Relaxed surfaces of Ir4Al13 (C2/m)

Miller indices refer to the conventional cell with roughly a = 15.6 Å, b = 8.4 Å, c = 12.7 Å, beta = 108.0°. A slab's termination, or an adsorbate's site, needn't be the most stable one. Unless it was free, the lattice is the bulk crystal's, which may come from another functional.

A (010) slab (117 Al and 36 Ir atoms), relaxed in r2SCAN:
153
Lattice="12.703 0 0 4.8221 14.7758 0 0 0 27.4955" pbc="T T F"
Ir 10.721 2.769 7.437
Ir 6.804 12.007 7.437
Al 8.763 7.388 7.533
Al 10.668 0.314 7.73
Al 13.02 1.96 7.738
Al 9.284 4.754 7.744
Al 8.241 10.022 7.744
Al 4.505 12.816 7.738
Al 6.857 14.462 7.73
Al 8.415 2.039 7.861
Al 12.035 4.776 7.915
Al 5.49 10 7.915
Al 9.11 12.737 7.861
Al 4.387 0.287 9.271
Al 13.138 14.489 9.271
Al 7.108 3.864 9.422
Al 10.418 10.911 9.422
Ir 2.178 1.537 9.518
Al 4.387 2.891 9.522
Al 1.563 3.92 9.458
Al 5.562 6.207 9.468
Al 11.963 8.569 9.468
Al 15.962 10.856 9.458
Al 13.138 11.885 9.522
Ir 15.347 13.238 9.518
Al 0 0 9.634
Ir 6.616 1.541 9.627
Ir 8.029 6.06 9.633
Ir 13.227 6.2 9.639
Al 3.043 6.271 9.553
Al 14.482 8.505 9.553
Ir 4.298 8.576 9.639
Ir 9.496 8.716 9.633
Ir 10.91 13.235 9.627
Al 10.933 2.349 9.675
Al 10.611 6.368 9.651
Al 6.914 8.408 9.651
Al 6.592 12.427 9.675
Al 8.349 1.995 11.391
Al 13.14 2.047 11.405
Ir 4.351 4.747 11.352
Al 9.294 4.68 11.434
Al 12.107 4.778 11.429
Al 5.418 9.998 11.429
Ir 13.174 10.029 11.352
Al 8.231 10.096 11.434
Al 4.386 12.729 11.405
Al 9.176 12.781 11.391
Al 10.625 0.085 11.477
Al 6.9 14.691 11.477
Al 6.352 0 11.623
Al 8.763 7.388 11.674
Al 2.991 2.622 11.841
Al 1.965 5.355 11.849
Al 4.546 7.256 11.814
Al 12.979 7.52 11.814
Al 15.56 9.42 11.849
Al 14.534 12.154 11.841
Al 5.816 2.714 11.855
Al 6.747 5.456 11.864
Al 10.778 9.32 11.864
Al 11.709 12.061 11.855
Ir 10.749 2.622 12.044
Ir 6.776 12.153 12.044
Al 4.484 1.076 13.748
Al 12.051 1.121 13.748
Ir 1.886 1.228 13.748
Al 9.482 1.185 13.748
Ir 7.021 1.352 13.748
Al 13.562 3.511 13.748
Al 7.869 3.593 13.748
Al 10.734 4.528 13.748
Al 4.173 5.04 13.748
Ir 8.534 5.886 13.748
Ir 12.999 5.881 13.748
Al 10.841 7.157 13.748
Al 2.411 7.388 13.748
Al 6.684 7.619 13.748
Ir 4.526 8.895 13.748
Ir 8.992 8.89 13.748
Al 13.352 9.736 13.748
Al 6.791 10.248 13.748
Al 9.656 11.183 13.748
Al 3.963 11.264 13.748
Ir 10.504 13.424 13.748
Ir 15.639 13.548 13.748
Al 8.043 13.591 13.748
Al 5.474 13.655 13.748
Al 13.041 13.699 13.748
Ir 10.749 2.622 15.452
Ir 6.776 12.153 15.452
Al 5.816 2.714 15.64
Al 1.965 5.355 15.647
Al 6.747 5.456 15.631
Al 10.778 9.32 15.631
Al 15.56 9.42 15.647
Al 11.709 12.061 15.64
Al 2.991 2.622 15.655
Al 4.546 7.256 15.682
Al 12.979 7.52 15.682
Al 14.534 12.154 15.655
Al 8.763 7.388 15.822
Al 6.352 0 15.872
Al 10.625 0.085 16.018
Al 6.9 14.691 16.018
Al 8.349 1.995 16.105
Al 13.14 2.047 16.091
Ir 4.351 4.747 16.144
Al 9.294 4.68 16.062
Al 12.107 4.778 16.066
Al 5.418 9.998 16.066
Ir 13.174 10.029 16.144
Al 8.231 10.096 16.062
Al 4.386 12.729 16.091
Al 9.176 12.781 16.105
Al 10.933 2.349 17.82
Al 10.611 6.368 17.845
Al 6.914 8.408 17.845
Al 6.592 12.427 17.82
Al 0 0 17.862
Ir 6.616 1.541 17.869
Ir 8.029 6.06 17.863
Ir 13.227 6.2 17.856
Al 3.043 6.271 17.943
Al 14.482 8.505 17.943
Ir 4.298 8.576 17.856
Ir 9.496 8.716 17.863
Ir 10.91 13.235 17.869
Ir 2.178 1.537 17.977
Al 4.387 2.891 17.974
Al 1.563 3.92 18.037
Al 5.562 6.207 18.028
Al 11.963 8.569 18.028
Al 15.962 10.856 18.037
Al 13.138 11.885 17.974
Ir 15.347 13.238 17.977
Al 7.108 3.864 18.073
Al 10.418 10.911 18.073
Al 4.387 0.287 18.225
Al 13.138 14.489 18.225
Al 8.415 2.039 19.635
Al 12.035 4.776 19.58
Al 5.49 10 19.58
Al 9.11 12.737 19.635
Al 10.668 0.314 19.766
Al 13.02 1.96 19.757
Al 9.284 4.754 19.752
Al 8.241 10.022 19.752
Al 4.505 12.816 19.757
Al 6.857 14.462 19.766
Al 8.763 7.388 19.963
Ir 10.721 2.769 20.059
Ir 6.804 12.007 20.059

A (001) slab (39 Al and 12 Ir atoms), relaxed in r2SCAN with the first 17 atoms held:
51
Lattice="8.4875 0 0 -4.2437 7.7714 0 0 0 25.9303" pbc="T T F"
Al 4.244 3.736 10.649
Al 1.948 2.076 10.832
Al 6.54 2.076 10.832
Al 4.244 0.919 11.628
Ir 0 6.054 12.038
Ir 4.244 5.666 12.137
Al -1.923 4.335 12.66
Al 1.923 4.335 12.66
Al -2.282 7.196 12.72
Al 2.282 7.196 12.72
Al 0 1.827 12.896
Ir 2.344 1.87 13.302
Ir 6.143 1.87 13.302
Al 4.244 3.509 13.811
Al 4.244 0.299 14.078
Al 0 5.444 14.544
Al 4.244 6.125 14.607
Al 0 6.734 6.795
Al 4.244 5.871 7.532
Al 0 4.169 7.713
Ir -1.897 5.852 8.039
Ir 1.897 5.852 8.039
Al 2.062 0.581 8.404
Al 6.425 0.581 8.404
Al 2.41 3.382 8.453
Al 6.077 3.382 8.453
Ir 0 2.055 9.133
Ir 4.244 1.785 9.318
Al 0 6.978 9.511
Al -2.246 5.71 10.429
Al 2.246 5.71 10.429
Al 4.244 7.631 10.361
Al 0 4.064 10.516
Al 1.898 0.488 15.4
Al 6.589 0.488 15.4
Al 1.953 3.318 15.37
Al 6.534 3.318 15.37
Ir 4.244 4.262 16.3
Ir 0 7.283 16.385
Al -2.129 5.78 16.622
Al 2.129 5.78 16.622
Al 4.244 1.899 16.817
Ir 0 4.307 16.855
Ir 4.244 7.273 16.907
Al 0 1.91 17.166
Al 2.24 0.397 18.125
Al 6.247 0.397 18.125
Al 2.238 3.408 18.122
Al 6.249 3.408 18.122
Al 4.244 5.341 18.658
Al 0 6.133 18.708

A (11-1) slab (78 Al and 24 Ir atoms), relaxed in r2SCAN:
102
Lattice="8.8546 0 0 1.3278 13.2948 0 0 0 27.8091" pbc="T T F"
Al 5.113 2.009 7.365
Al 1.181 3.712 7.548
Al 2.775 11.388 7.562
Al 0.572 0.91 7.959
Al 7.288 3.242 7.98
Ir 8.357 5.415 7.968
Al 9.193 12 8.222
Al 7.204 10.06 8.266
Ir 2.834 2.084 8.36
Al 3.198 8.818 8.381
Al 1.591 6.568 8.465
Al 6.346 12.784 8.457
Al 3.755 4.341 8.614
Ir 4.879 10.768 8.748
Al 6.053 5.819 8.835
Ir 9.64 9.616 8.912
Ir 7.014 0.938 8.98
Al 8.049 7.644 9.195
Al 3.915 13.115 9.538
Ir 3.731 6.576 9.715
Al 5.424 8.553 9.729
Al 4.804 2.082 10.007
Al 2.747 10.751 10.225
Al 1.537 2.439 10.302
Al 8.427 5.16 10.298
Al 10.175 13.253 10.555
Al 1.849 8.207 10.738
Al 8.742 10.693 10.809
Al 7.46 2.407 11.016
Al 5.462 11.436 11.036
Al 6.121 0.077 11.201
Al 4.748 4.752 11.322
Ir 6.358 6.803 11.299
Al 2.063 5.645 11.512
Ir 0.523 3.679 12.075
Ir 3.171 12.345 12.134
Al 3.561 0.77 12.185
Al 8.516 7.293 12.195
Al 4.051 7.424 12.211
Ir 5.307 2.512 12.53
Al 7.089 4.745 12.571
Al 6.322 9.071 12.585
Ir 7.43 11.346 12.69
Al 0.896 1.336 12.911
Al 2.757 10.016 12.963
Al 2.894 3.457 13.072
Al 9.727 12.286 13.235
Ir 1.716 7.676 13.349
Al 5.07 11.237 13.723
Al 8.867 9.596 13.821
Al 6.015 0.465 13.892
Al 7.626 2.651 13.917
Al 6.102 6.814 13.988
Al 1.045 5.174 14.086
Ir 4.399 8.734 14.46
Al 5.242 4.124 14.574
Al 3.22 12.953 14.737
Al 3.357 6.395 14.846
Al 3.891 1.779 14.898
Ir 7.539 5.064 15.119
Al 8.647 7.339 15.224
Al 7.881 11.665 15.238
Ir 8.334 0.603 15.279
Al 1.226 2.346 15.624
Al 2.063 8.986 15.598
Al 6.453 9.117 15.614
Ir 2.944 4.065 15.675
Ir 5.592 12.731 15.734
Al 4.052 10.765 16.297
Ir 8.612 9.607 16.51
Al 1.367 11.658 16.487
Al 7.521 3.039 16.608
Al 6.182 0.708 16.793
Al 0.653 4.974 16.773
Al 6.227 5.717 17
Al 4.266 8.204 17.071
Al 4.795 3.157 17.254
Al 3.25 0.676 17.507
Al 6.542 11.251 17.511
Al 3.367 5.66 17.584
Al 8.837 1.034 17.802
Al 9.546 7.858 18.08
Ir 2.383 9.834 18.094
Al 2.2 3.295 18.271
Al 6.92 8.766 18.614
Ir 6.627 2.178 18.83
Ir 5.33 6.794 18.897
Al 8.916 10.591 18.974
Ir 1.236 5.642 19.061
Al 2.359 12.069 19.195
Al 4.524 9.842 19.344
Ir 1.953 1.032 19.449
Al 8.623 3.626 19.352
Al 2.916 7.592 19.428
Al 7.765 6.351 19.543
Al 5.776 4.411 19.587
Al 4.215 2.206 19.85
Ir 6.612 10.995 19.841
Al 7.681 13.168 19.829
Al 3.34 5.023 20.247
Al 4.933 12.698 20.261
Al 8.528 1.107 20.444

A (100) slab (78 Al and 24 Ir atoms), relaxed in r2SCAN:
102
Lattice="8.4875 0 0 0 12.703 0 0 0 28.9591" pbc="T T F"
Al 0 2.42 6.981
Al 0 12.301 6.987
Al 4.244 12.299 7.52
Al 4.244 5.868 7.86
Al 2.01 4.461 8.175
Al 6.478 4.461 8.175
Ir 2.017 12.129 8.385
Ir 6.47 12.129 8.385
Al 1.961 7.101 8.478
Al 6.527 7.101 8.478
Al 2.214 9.684 8.45
Al 6.273 9.684 8.45
Al 2.515 1.848 8.684
Al 5.972 1.848 8.684
Ir 4.244 8.172 9.238
Ir 0 3.246 9.344
Ir 4.244 3.625 9.281
Al 0 0.755 9.383
Al 0 10.847 9.501
Ir 0 8.304 9.643
Al 0 5.729 9.767
Al 4.244 10.853 9.92
Al 4.244 5.956 10.477
Al 2.115 3.769 10.792
Al 6.373 3.769 10.792
Al 2.198 12.56 10.778
Al 6.289 12.56 10.778
Al 2.338 8.265 10.887
Al 6.149 8.265 10.887
Al 4.244 1.89 11.134
Al 0 2.025 11.712
Al 0 9.631 11.931
Al 0 7.109 12.042
Ir 0 12.18 12.073
Ir 0 4.566 12.152
Ir 4.244 4.18 12.326
Ir 4.244 12.364 12.265
Al 2.337 5.909 12.678
Al 6.15 5.909 12.678
Al 2.35 10.73 12.792
Al 6.137 10.73 12.792
Al 4.244 8.448 13.302
Ir 1.92 8.328 13.373
Ir 6.568 8.328 13.373
Al 1.933 0.557 13.452
Al 6.554 0.557 13.452
Al 1.929 3.401 13.513
Al 6.558 3.401 13.513
Al 4.244 1.952 13.872
Al 0 5.36 14.39
Al 0 11.278 14.351
Al 4.244 4.931 14.569
Al 4.244 11.717 14.608
Al 0 8.34 15.088
Al 2.315 6.891 15.446
Al 6.173 6.891 15.446
Al 2.31 9.735 15.507
Al 6.177 9.735 15.507
Ir 2.324 1.964 15.586
Ir 6.164 1.964 15.586
Al 0 1.844 15.657
Al 1.893 12.265 16.167
Al 6.594 12.265 16.167
Al 1.906 4.383 16.281
Al 6.581 4.383 16.281
Ir 0 6.112 16.633
Ir 0 10.63 16.694
Ir 4.244 5.726 16.807
Al 4.244 3.183 16.917
Ir 4.244 10.815 16.886
Al 4.244 0.661 17.029
Al 4.244 8.267 17.247
Al 0 8.402 17.825
Al 1.906 2.027 18.072
Al 6.582 2.027 18.072
Al 2.129 6.523 18.167
Al 6.359 6.523 18.167
Al 2.046 10.435 18.181
Al 6.442 10.435 18.181
Al 0 4.336 18.482
Al 0 12.142 19.039
Al 4.244 4.563 19.192
Ir 4.244 1.988 19.316
Al 4.244 12.148 19.458
Ir 4.244 7.046 19.615
Al 4.244 9.537 19.576
Ir 0 2.12 19.721
Ir 0 6.667 19.678
Al 1.729 8.444 20.275
Al 6.759 8.444 20.275
Al 2.03 0.608 20.509
Al 6.458 0.608 20.509
Al 2.283 3.191 20.481
Al 6.205 3.191 20.481
Ir 2.226 10.866 20.574
Ir 6.261 10.866 20.574
Al 2.234 5.831 20.784
Al 6.253 5.831 20.784
Al 0 4.424 21.099
Al 0 10.696 21.439
Al 4.244 7.872 21.978
Al 4.244 10.694 21.972

A (20-1) slab (78 Al and 24 Ir atoms), relaxed in r2SCAN with the first 41 atoms held:
102
Lattice="8.4875 0 0 4.2437 12.6691 0 0 0 29.2422" pbc="T T F"
Al 4.244 9.366 11.847
Al 4.244 4.104 12.242
Ir 4.244 11.858 12.155
Ir 4.244 6.801 12.284
Ir 8.487 7.251 12.403
Ir 8.487 11.836 12.555
Al 1.948 0.831 12.707
Al 6.54 0.831 12.707
Al 1.918 5.483 12.805
Al 6.57 5.483 12.805
Al 6.205 10.84 13.438
Al 10.77 10.84 13.438
Al 8.487 2.723 13.568
Ir 2.344 3.123 13.65
Ir 6.143 3.123 13.65
Al 6.111 8.027 13.63
Al 10.863 8.027 13.63
Al 8.487 9.282 13.861
Al 4.244 1.24 14.05
Al 0 0 14.621
Al 4.244 6.143 14.568
Al 8.487 6.526 14.675
Al 8.487 11.429 15.192
Al 4.244 3.387 15.381
Al 1.868 4.642 15.612
Al 6.62 4.642 15.612
Ir 6.588 9.546 15.592
Ir 10.387 9.546 15.592
Al 4.244 9.946 15.674
Al 1.961 1.829 15.805
Al 6.526 1.829 15.805
Al 6.161 7.186 16.438
Al 10.814 7.186 16.438
Al 6.192 11.838 16.536
Al 10.783 11.838 16.536
Ir 4.244 0.833 16.687
Ir 4.244 5.418 16.839
Ir 8.487 5.868 16.959
Al 8.487 8.565 17.001
Ir 8.487 0.811 17.087
Al 8.487 3.303 17.396
Al 8.487 8.195 6.999
Al 4.244 12.358 7.29
Al 8.487 10.858 7.41
Al 8.487 5.633 7.886
Al 6.18 6.953 8.257
Al 10.795 6.953 8.257
Al 4.244 0.629 8.374
Ir 6.362 11.964 8.379
Ir 10.613 11.964 8.379
Al 1.949 1.764 8.616
Al 6.539 1.764 8.616
Al 2.233 4.359 8.68
Al 6.254 4.359 8.68
Al 6.537 9.495 8.828
Al 10.438 9.495 8.828
Ir 8.487 3.272 9.372
Al 4.244 10.754 9.41
Ir 4.244 8.2 9.51
Ir 4.244 3.112 9.59
Ir 8.487 7.842 9.551
Al 4.244 5.667 9.954
Al 8.487 0.773 10.196
Al 8.487 5.477 10.563
Al 6.55 11.735 10.778
Al 10.425 11.735 10.778
Al 6.352 7.592 10.918
Al 10.623 7.592 10.918
Al 4.244 1.192 11.069
Al 1.948 3.077 11.077
Al 6.539 3.077 11.077
Al 8.487 9.645 11.219
Al 4.244 3.03 18.027
Al 6.149 9.574 18.154
Al 10.826 9.574 18.154
Al 2.108 5.061 18.346
Al 6.379 5.061 18.346
Al 8.487 11.567 18.323
Al 2.254 0.967 18.468
Al 6.233 0.967 18.468
Al 4.244 7.222 18.685
Al 4.244 11.896 18.993
Al 8.487 6.982 19.274
Ir 8.487 9.459 19.538
Ir 8.487 4.52 19.735
Ir 4.244 4.832 19.69
Al 8.487 2.046 19.929
Ir 4.244 9.483 19.934
Al 2.403 3.126 20.542
Al 6.084 3.126 20.542
Al 6.636 10.983 20.475
Al 10.339 10.983 20.475
Al 6.466 8.334 20.559
Al 10.509 8.334 20.559
Ir 1.863 0.663 20.809
Ir 6.624 0.663 20.809
Al 1.953 5.699 21.003
Al 6.534 5.699 21.003
Al 4.244 0.866 21.324
Al 4.244 7.093 21.362
Al 4.244 11.753 21.591
Al 4.244 4.511 22.26

A (110) slab (78 Al and 24 Ir atoms), relaxed in r2SCAN with the first 45 atoms held:
102
Lattice="8.8546 0 0 -3.459 12.223 0 0 0 29.1925" pbc="T T F"
Al -0.493 4.38 11.633
Al -2.57 12.015 11.771
Ir 3.78 5.847 12.07
Al 3.099 8.252 12.07
Ir 5.314 0.953 12.152
Al 2.555 10.719 12.155
Al 4.778 3.474 12.25
Ir 0.518 2.194 12.399
Al -0.728 6.962 12.435
Al -1.555 9.637 12.39
Al 2.883 1.435 13.102
Al 2.056 4.11 13.057
Ir 0.81 8.877 13.093
Al 5.405 7.597 13.242
Al 7.627 0.353 13.337
Ir 4.869 10.118 13.34
Al 7.083 2.82 13.422
Ir 6.403 5.225 13.422
Al 0.439 11.279 13.721
Al 1.821 6.692 13.859
Al -2.214 11.4 14.52
Al -0.359 5.052 14.552
Al 4.071 5.247 14.591
Al 2.773 9.219 14.673
Al 5.222 1.234 14.778
Al 1.046 2.319 14.901
Al -0.275 8.957 15.209
Ir 2.939 0.505 15.664
Ir 7.551 1.679 15.693
Ir 1.726 4.814 15.667
Al 5.456 9.115 15.726
Al 6.084 3.736 15.753
Al 6.289 6.442 15.761
Al 4.084 11.393 15.753
Al 3.342 2.911 16.263
Al 1.328 11.072 16.426
Al 2.772 7.01 16.589
Al 0.658 0.805 17.126
Al -0.174 3.479 17.091
Al 0.03 6.185 17.098
Al -1.428 10.751 17.099
Ir 4.388 5.107 17.184
Ir -1.437 8.242 17.158
Ir 3.175 9.416 17.188
Al 6.39 0.963 17.643
Al 4.816 0.825 7.439
Al 3.475 5.7 7.374
Al 5.203 3.535 7.59
Al 0.453 2.221 7.802
Al 4.657 9.262 8.062
Al 2.415 0.319 8.363
Ir 6.974 1.694 8.404
Ir 2.834 2.813 8.372
Al 1.264 4.782 8.479
Ir 5.666 5.98 8.497
Al 1.481 7.44 8.482
Al 0.636 10.468 8.502
Al 5.171 11.865 8.502
Al 7.413 4.137 8.764
Al -1.903 8.117 9.05
Al 2.645 11.866 9.636
Ir 2.648 9.337 9.728
Al 3.917 4.584 9.822
Ir -0.418 6.185 9.809
Al 3.96 7.216 9.75
Ir -1.665 10.545 9.823
Al 4.836 2.035 9.877
Al 1.9 2.247 10.458
Al 0.269 8.764 10.557
Al 4.907 9.943 10.746
Al 7.491 1.699 10.798
Al 6.112 5.874 10.915
Al 0.07 11.916 10.917
Al 1.636 6.078 11.021
Al 4.964 7.601 18.148
Al 0.952 8.718 18.053
Al 3.376 0.717 18.222
Al 4.981 10.595 18.232
Al 2.149 4.778 18.32
Al 6.291 5.156 18.678
Al 4.348 3.32 19.18
Ir -0.224 4.687 19.203
Al -0.836 7.098 19.407
Ir -2.198 11.984 19.401
Al -1.474 9.522 19.498
Al 2.47 10.652 19.535
Al 0.791 2.303 19.661
Ir 5.351 0.975 19.767
Al 7.744 0.354 20.331
Al 6.879 2.964 20.332
Ir 0.856 8.86 20.488
Ir 2.319 4.057 20.637
Ir 5.681 7.628 20.569
Al 0.144 11.355 20.559
Al 3.272 8.325 20.684
Al 4.197 5.602 20.846
Al 3.165 1.74 20.919
Al 1.232 6.335 20.898
Al 5.26 10.142 20.925
Al 6.965 5.519 21.387
Al 0.144 3.972 21.842
Al -1.034 8.145 21.861

A (310) slab (117 Al and 36 Ir atoms), relaxed in r2SCAN with the first 53 atoms held:
153
Lattice="12.703 0 0 2.4111 14.7196 0 0 0 26.8166" pbc="T T F"
Al 4.302 7.505 11.137
Al 12.703 7.341 11.42
Al 8.401 7.177 11.703
Al 4.349 4.771 12.127
Al 12.261 4.632 12.206
Al 3.007 13.997 12.237
Al 5.806 14.033 12.164
Ir 10.732 13.965 12.246
Al 10.527 9.09 12.313
Al 4.959 1.851 12.426
Al 11.573 1.883 12.37
Ir 7.008 11.693 12.376
Al 9.508 11.693 12.376
Ir 1.971 4.004 12.501
Al 9.696 4.012 12.533
Al 2.176 8.984 12.495
Al 6.352 9.171 12.482
Al 12.029 11.607 12.523
Ir 14.585 11.61 12.519
Al 6.897 3.967 12.601
Ir 6.13 6.577 12.737
Ir 10.606 6.573 12.743
Al 4.453 11.511 12.689
Al 13.145 14.021 12.938
Al 1.946 1.499 13.032
Al 8.354 14.021 13.098
Al 1.598 6.115 13.533
Al 8.694 1.189 13.567
Al 4.349 8.002 14.002
Al 8.346 5.804 14.068
Al 12.261 8.002 14.162
Ir 4.162 0.727 14.363
Ir 12.389 0.73 14.356
Al 8.25 10.512 14.411
Al 3.395 3.337 14.499
Al 0.596 3.292 14.567
Ir 8.321 3.3 14.599
Ir 10.821 10.413 14.581
Al 13.377 10.416 14.576
Al 6.352 12.852 14.618
Al 10.527 13.039 14.604
Al 11.422 5.42 14.73
Al 5.333 5.453 14.674
Al 3.195 10.33 14.724
Ir 5.695 10.33 14.724
Al 2.176 12.933 14.787
Al 10.734 2.671 14.893
Al 6.897 7.99 14.935
Al 9.696 8.026 14.863
Ir 1.971 8.058 14.854
Al 5.943 2.532 14.973
Al 1.891 0.127 15.397
Al 12.703 14.682 15.68
Al 12.577 0.316 7.246
Al 9.334 4.37 7.594
Al 10.777 14.69 7.722
Al 2.197 12.394 7.769
Al 6.625 12.488 7.827
Al 5.728 6.603 7.948
Al 1.736 1.92 8.137
Al 10.393 1.878 8.14
Ir 10.756 6.373 8.131
Al 3.061 6.55 8.095
Al 6.859 9.8 8.109
Al 6.446 1.927 8.161
Al 4.46 4.067 8.226
Al 1.945 9.833 8.169
Al 12.022 4.188 8.309
Ir 6.945 4.479 8.26
Ir 4.405 11.283 8.378
Al 9.038 11.471 8.433
Al 12.43 11.491 8.437
Ir 1.932 4.363 8.509
Ir 8.558 14.016 8.535
Ir 13.028 13.996 8.512
Al 13.179 6.644 8.557
Al 8.341 6.684 8.607
Al 10.761 8.653 8.78
Al 4.395 8.784 8.773
Al 4.319 13.671 8.89
Al 4.351 0.711 9.608
Al 10.724 13.111 9.822
Al 12.239 0.686 9.955
Al 8.298 3.222 9.991
Ir 6.604 8.099 10.044
Ir 2.112 8.148 10.083
Ir 10.735 10.606 10.211
Al 10.504 5.598 10.334
Al 5.777 10.758 10.35
Al 3.206 3.034 10.37
Al 0.679 3.094 10.375
Al 6.412 5.508 10.388
Al 3.091 10.674 10.441
Ir 1.983 0.728 10.535
Ir 5.717 3.004 10.496
Ir 10.832 3.066 10.467
Al 13.824 12.811 10.487
Al 7.756 12.977 10.504
Al 9.66 0.699 10.576
Al 2.093 5.646 10.593
Al 8.337 9.895 10.621
Al 13.149 10.009 10.598
Al 6.895 0.696 10.653
Al 8.375 14.396 15.936
Al 3.393 6.604 16.441
Al 8.208 1.655 16.508
Al 13.299 6.614 16.498
Al 12.262 12.02 16.51
Al 4.371 12.123 16.479
Ir 4.58 4.284 16.597
Ir 8.322 6.583 16.57
Al 4.953 9.038 16.598
Al 11.589 9.21 16.609
Al 3.866 1.783 16.709
Al 9.609 4.23 16.73
Al 7.084 4.256 16.665
Ir 12.142 4.251 16.657
Al 9.617 11.363 16.65
Al 12.506 1.71 16.766
Al 6.933 11.271 16.767
Ir 1.974 11.411 16.879
Ir 10.59 13.881 17.031
Al 1.991 4.074 17.087
Ir 6.095 13.919 17.061
Al 1.962 8.893 17.288
Al 10.724 6.647 17.352
Al 5.929 6.576 17.498
Al 8.339 8.442 18.032
Al 14.649 13.342 18.342
Al 8.318 13.223 18.352
Al 1.95 0.608 18.51
Ir 12.462 8.03 18.524
Al 9.822 0.626 18.554
Ir 8.359 2.935 18.592
Ir 4.158 8.005 18.571
Al 3.667 10.539 18.659
Al 12.985 10.531 18.683
Ir 8.343 10.708 18.736
Ir 3.35 2.822 18.834
Al 10.97 3.081 18.772
Al 5.822 3.251 18.82
Al 3.813 5.383 18.929
Al 8.284 5.353 18.877
Al 12.69 5.479 18.95
Al 10.771 12.126 18.923
Al 7.229 0.754 18.977
Ir 12.241 0.91 18.959
Al 5.833 12.224 19.003
Al 4.558 0.694 19.161
Al 6.093 9.52 19.292
Al 10.555 9.493 19.323
Al 1.949 7.41 19.446
Al 0.945 2.939 19.484

A (11-2) slab (117 Al and 36 Ir atoms), relaxed in r2SCAN with the first 61 atoms held:
153
Lattice="8.8546 0 0 -2.74 17.7505 0 0 0 29.0788" pbc="T T F"
Ir -0.288 11.218 11.37
Al 7.627 3.739 11.566
Al 5.222 5.426 11.64
Al 6.607 13.174 11.669
Ir 7.551 6.434 11.783
Ir 3.35 16.776 12.228
Al 4.294 10.036 12.342
Al 8.419 0.034 12.37
Al 6.014 1.72 12.445
Ir 2.335 11.992 12.641
Ir 2.939 5.753 12.74
Al 3.898 3.332 12.855
Al 2.221 14.611 12.939
Al -1.295 15.616 12.931
Al 1.245 4.063 13.201
Al 1.001 17.076 13.201
Al 0.658 7.134 13.308
Al 0.004 12.974 13.276
Al 0.71 10.042 13.438
Al 6.842 11.066 13.361
Al 4.428 12.832 13.416
Al 1.904 1.311 13.474
Al 6.39 7.65 13.466
Ir 8.328 2.368 13.605
Al 7.543 5.081 13.897
Al 4.817 15.577 13.9
Al 3.342 7.949 13.983
Ir 6.513 13.624 14.237
Al 6.558 0.271 14.443
Ir 4.269 1.47 14.497
Al 4.787 5.46 14.539
Ir 5.304 9.45 14.582
Al 3.016 10.648 14.636
Ir 0.32 15.046 14.842
Al 6.231 2.97 15.096
Al 2.031 5.838 15.182
Al 2.017 13.093 15.179
Ir 1.246 8.551 15.474
Al 0.009 0.877 15.641
Al 3.184 3.269 15.613
Al -1.185 9.608 15.605
Al 2.406 15.837 15.663
Al -0.009 17.604 15.717
Al 0.061 3.785 15.77
Al -2.025 15.696 15.803
Al -0.526 6.857 15.877
Al 5.832 11.594 15.878
Al -0.726 13.054 16.148
Al 4.613 14.058 16.139
Al 5.675 7.587 16.223
Ir 6.634 5.166 16.339
Ir 4.499 16.678 16.437
Al 3.56 9.199 16.634
Al 5.28 0.883 16.737
Al 1.154 10.885 16.708
Ir 3.484 11.894 16.851
Ir 2.022 4.485 17.296
Al 4.352 5.493 17.438
Al 0.226 15.496 17.41
Al 1.946 7.18 17.513
Ir -1.733 17.452 17.709
Al -0.661 4.958 7.289
Al -1.439 14.097 7.288
Al 0.778 12.457 7.438
Al 6.308 9.182 7.531
Ir -1.576 11.517 7.639
Al 5.427 15.741 7.617
Ir 6.334 6.634 7.784
Al 2.498 16.308 7.828
Al 4.899 1.618 7.988
Al -0.295 7.558 7.995
Al 4.901 11.568 7.953
Ir 7.026 0.136 8.129
Al 2.612 2.997 8.118
Al 4.061 7.604 8.132
Al 2.621 10.426 8.118
Al 4.758 4.718 8.28
Al 1.968 5.755 8.258
Al 3.123 13.645 8.5
Al 0.056 17.221 8.558
Ir 0.815 14.701 8.723
Al 0.086 10.174 8.801
Al 7.368 2.504 8.87
Ir 1.76 8.172 9.125
Al 0.367 0.325 9.178
Ir 0.575 3.875 9.355
Ir 5.551 13.745 9.363
Al -0.858 12.818 9.511
Al 7.109 5.225 9.597
Ir 4.32 9.575 9.882
Al -1.378 15.367 9.993
Al 6.145 7.753 10.056
Al 6.541 10.601 10.061
Al 5.94 0.471 10.194
Al 4.488 15.816 10.205
Al 3.423 1.43 10.467
Ir 5.274 3.121 10.466
Al 2.865 4.212 10.585
Al 4.062 12.122 10.615
Al 1.447 13.129 10.592
Al 0.941 6.098 10.708
Al 1.32 16.159 10.723
Al 2 10.198 10.804
Al -0.226 8.612 11.019
Al 3.271 7.603 11.094
Al 0.89 2.16 11.167
Ir -0.928 17.497 11.29
Ir -1.093 11.173 17.789
Al -0.171 8.759 17.912
Al 6.303 3.316 17.984
Al 0.945 2.307 18.059
Al 7.574 0.721 18.274
Al -0.222 4.821 18.371
Al 5.513 12.511 18.356
Al 6.708 6.707 18.494
Al 5.386 15.54 18.487
Al 2.772 16.548 18.464
Ir 4.299 7.799 18.613
Al 6.151 9.489 18.612
Al 3.634 10.448 18.885
Al 2.346 12.853 18.873
Al 3.033 0.319 19.018
Al 3.428 3.166 19.023
Al -0.643 13.303 19.086
Ir 5.253 1.344 19.196
Al 2.465 5.694 19.481
Al -1.163 15.851 19.568
Ir 0.144 7.044 19.724
Ir 1.282 14.925 19.716
Al 0.352 10.595 19.901
Ir 7.814 2.747 19.954
Al 2.205 8.416 20.208
Al 0.633 0.746 20.278
Ir 6.018 13.969 20.356
Al 6.778 11.449 20.521
Al 3.711 15.025 20.579
Al 7.606 5.164 20.82
Al 4.815 6.201 20.799
Al 5.513 3.315 20.947
Al 6.952 0.493 20.96
Al 6.962 7.922 20.961
Ir 2.547 10.783 20.95
Al 1.014 3.361 21.084
Al 4.675 9.301 21.091
Al 1.933 17.102 21.125
Ir 3.24 4.285 21.295
Al 4.336 12.362 21.251
Ir -0.445 17.152 21.439
Al 3.265 1.737 21.548
Al 1.407 12.929 21.462
Al 6.055 16.213 21.641
Al 1.38 5.962 21.79
Al -0.582 14.573 21.791
